Relaxed surfaces of Pd3Bi2S2 (I213)

Miller indices refer to the conventional cell with roughly a = 8.3 Å. A slab's termination, or an adsorbate's site, needn't be the most stable one. Unless it was free, the lattice is the bulk crystal's, which may come from another functional.

A (110) slab (8 Bi, 12 Pd and 8 S atoms), relaxed in RPBE with the first 17 atoms held:
28
Lattice="7.4052 0 0 -2.4684 6.9817 0 0 0 25.3409" pbc="T T F"
Pd 2.297 1.064 6.179
S 6.065 3.354 7.185
Bi 0.093 0.043 7.435
S 3.998 0.055 7.353
Pd 0.083 5.202 7.508
Bi 2.355 3.459 7.562
Pd 4.784 4.501 8.803
Pd -0.149 2.408 9.003
Pd 2.617 0.768 9.185
Bi 4.913 1.812 10.515
Bi -0.023 5.203 10.457
S 3.58 5.582 10.515
Pd 2.32 3.596 10.697
S 1.112 1.572 10.815
Pd 5.085 4.574 12.026
S 1.112 6.809 13.238
Pd 5.085 1.64 13.356
S -0.834 3.48 13.489
Bi 2.519 3.512 13.501
Bi 0.025 0.014 13.583
Pd 2.368 1.04 14.858
Pd 2.244 5.864 15.064
Pd 5.218 4.334 15.213
Bi 4.846 1.701 16.31
Pd 7.212 0.24 16.444
Bi 0.263 4.558 16.527
S 1.239 2.069 16.686
S 3.688 5.172 16.831

A (110) slab (8 Bi, 12 Pd and 8 S atoms), relaxed in RPBE with the first 19 atoms held:
28
Lattice="7.4052 0 0 -2.4684 6.9817 0 0 0 25.3409" pbc="T T F"
S 3.644 5.171 5.972
S 1.212 2.053 6.157
Bi 0.241 4.55 6.297
Pd 7.179 0.228 6.384
Bi 4.814 1.688 6.526
Pd 5.177 4.335 7.584
Pd 2.222 5.854 7.765
Pd 2.34 1.012 7.981
Bi 4.913 6.948 9.246
S -0.867 3.491 9.303
Bi 2.539 3.491 9.303
Pd 5.085 1.64 9.485
S 1.112 6.809 9.603
Pd 5.085 4.574 10.815
S 1.112 1.572 12.026
Pd 2.32 3.596 12.144
Bi 4.913 1.812 12.326
S 3.58 5.582 12.326
Bi -0.023 5.203 12.384
Pd 2.639 0.764 13.621
Pd -0.161 2.378 13.821
Pd 4.789 4.498 14.034
Bi 2.36 3.446 15.263
Pd 0.09 5.187 15.324
Bi 0.099 0.029 15.402
S 4.009 0.039 15.46
S 6.07 3.34 15.645
Pd 2.312 1.048 16.639

A (110) slab with O added as an adsorbate (8 Bi, 1 O, 12 Pd and 8 S atoms), relaxed in RPBE with the first 17 atoms held:
29
Lattice="7.4052 0 0 -2.4684 6.9817 0 0 0 25.3409" pbc="T T F"
Pd 2.297 1.064 6.179
S 6.065 3.354 7.185
Bi 0.093 0.043 7.435
S 3.998 0.055 7.353
Pd 0.083 5.202 7.508
Bi 2.355 3.459 7.562
Pd 4.784 4.501 8.803
Pd -0.149 2.408 9.003
Pd 2.617 0.768 9.185
Bi 4.913 1.812 10.515
Bi -0.023 5.203 10.457
S 3.58 5.582 10.515
Pd 2.32 3.596 10.697
S 1.112 1.572 10.815
Pd 5.085 4.574 12.026
S 1.112 6.809 13.238
Pd 5.085 1.64 13.356
Bi 2.429 3.451 13.534
Bi 0 0.023 13.587
S -0.949 3.508 13.634
Pd 2.377 0.923 14.907
Pd 4.697 4.457 14.94
Pd 2.19 5.989 15.169
Pd -2.302 6.849 16.488
Bi -0.035 5.064 16.572
S 1.368 1.898 16.871
S 3.568 5.154 16.898
Bi 3.752 0.962 17.503
O 0.476 6.186 18.339

A (110) slab with O added as an adsorbate (8 Bi, 1 O, 12 Pd and 8 S atoms), relaxed in RPBE with the first 19 atoms held:
29
Lattice="7.4052 0 0 -2.4684 6.9817 0 0 0 25.3409" pbc="T T F"
S 3.644 5.171 5.972
S 1.212 2.053 6.157
Bi 0.241 4.55 6.297
Pd 7.179 0.228 6.384
Bi 4.814 1.688 6.526
Pd 5.177 4.335 7.584
Pd 2.222 5.854 7.765
Pd 2.34 1.012 7.981
Bi 4.913 6.948 9.246
S -0.867 3.491 9.303
Bi 2.539 3.491 9.303
Pd 5.085 1.64 9.485
S 1.112 6.809 9.603
Pd 5.085 4.574 10.815
S 1.112 1.572 12.026
Pd 2.32 3.596 12.144
Bi 4.913 1.812 12.326
S 3.58 5.582 12.326
Bi -0.023 5.203 12.384
Pd 2.673 0.786 13.591
Pd -0.147 2.447 13.814
Pd 4.732 4.389 14.025
Bi 2.337 3.249 15.34
Pd 0.178 5.081 15.301
S 3.942 0.054 15.476
Bi 6.91 0.142 15.466
S 6.039 3.362 15.655
Pd 2.054 0.744 16.585
O 0.148 0.65 17.363

A (110) slab with O added as an adsorbate (8 Bi, 1 O, 12 Pd and 8 S atoms), relaxed in RPBE with the first 17 atoms held:
29
Lattice="7.4052 0 0 -2.4684 6.9817 0 0 0 25.3409" pbc="T T F"
Pd 2.297 1.064 6.179
S 6.065 3.354 7.185
Bi 0.093 0.043 7.435
S 3.998 0.055 7.353
Pd 0.083 5.202 7.508
Bi 2.355 3.459 7.562
Pd 4.784 4.501 8.803
Pd -0.149 2.408 9.003
Pd 2.617 0.768 9.185
Bi 4.913 1.812 10.515
Bi -0.023 5.203 10.457
S 3.58 5.582 10.515
Pd 2.32 3.596 10.697
S 1.112 1.572 10.815
Pd 5.085 4.574 12.026
S 1.112 6.809 13.238
Pd 5.085 1.64 13.356
Bi 0.057 0.08 13.513
S -0.835 3.48 13.49
Bi 2.49 3.466 13.549
Pd 2.344 0.968 15.011
Pd 2.247 5.846 15.048
Pd 5.136 4.248 15.153
Bi 4.885 1.648 16.334
Pd 7.272 0.128 16.384
Bi -0.128 5.393 16.52
S 1.115 2.081 16.702
S 3.631 5.073 16.806
O 1.739 1.972 18.091

A (110) slab (8 Bi, 12 Pd and 8 S atoms), relaxed in RPBE with the first 17 atoms held:
28
Lattice="7.4052 0 0 -2.4684 6.9817 0 0 0 25.3409" pbc="T T F"
Pd 2.297 1.064 6.179
S 6.065 3.354 7.185
Bi 0.093 0.043 7.435
S 3.998 0.055 7.353
Pd 0.083 5.202 7.508
Bi 2.355 3.459 7.562
Pd 4.784 4.501 8.803
Pd -0.149 2.408 9.003
Pd 2.617 0.768 9.185
Bi 4.913 1.812 10.515
Bi -0.023 5.203 10.457
S 3.58 5.582 10.515
Pd 2.32 3.596 10.697
S 1.112 1.572 10.815
Pd 5.085 4.574 12.026
S 1.112 6.809 13.238
Pd 5.085 1.64 13.356
S -0.917 3.483 13.584
Bi 2.473 3.463 13.588
Bi 4.916 6.948 13.696
Pd 2.384 0.913 14.916
Pd 4.847 4.385 15.018
Pd 2.246 5.933 15.075
Bi -0.049 5.292 16.68
Pd -2.379 6.904 16.65
S 1.408 1.877 16.887
S 3.549 5.117 16.893
Bi 3.838 0.872 17.428

A (110) slab with CO added as an adsorbate (8 Bi, 1 C, 1 O, 12 Pd and 8 S atoms), relaxed in RPBE with the first 19 atoms held:
30
Lattice="7.4052 0 0 -2.4684 6.9817 0 0 0 25.3409" pbc="T T F"
S 3.644 5.171 5.972
S 1.212 2.053 6.157
Bi 0.241 4.55 6.297
Pd 7.179 0.228 6.384
Bi 4.814 1.688 6.526
Pd 5.177 4.335 7.584
Pd 2.222 5.854 7.765
Pd 2.34 1.012 7.981
Bi 4.913 6.948 9.246
S -0.867 3.491 9.303
Bi 2.539 3.491 9.303
Pd 5.085 1.64 9.485
S 1.112 6.809 9.603
Pd 5.085 4.574 10.815
S 1.112 1.572 12.026
Pd 2.32 3.596 12.144
Bi 4.913 1.812 12.326
S 3.58 5.582 12.326
Bi -0.023 5.203 12.384
Pd 2.58 0.806 13.688
Pd -0.157 2.388 13.814
Pd 4.8 4.455 14.003
Bi 2.414 3.446 15.238
Pd 0.134 5.186 15.339
Bi -2.304 6.947 15.283
S 4.027 0.079 15.472
S 6.098 3.35 15.654
Pd 2.388 1.007 16.857
C 1.288 1.689 18.255
O 0.679 2.084 19.152
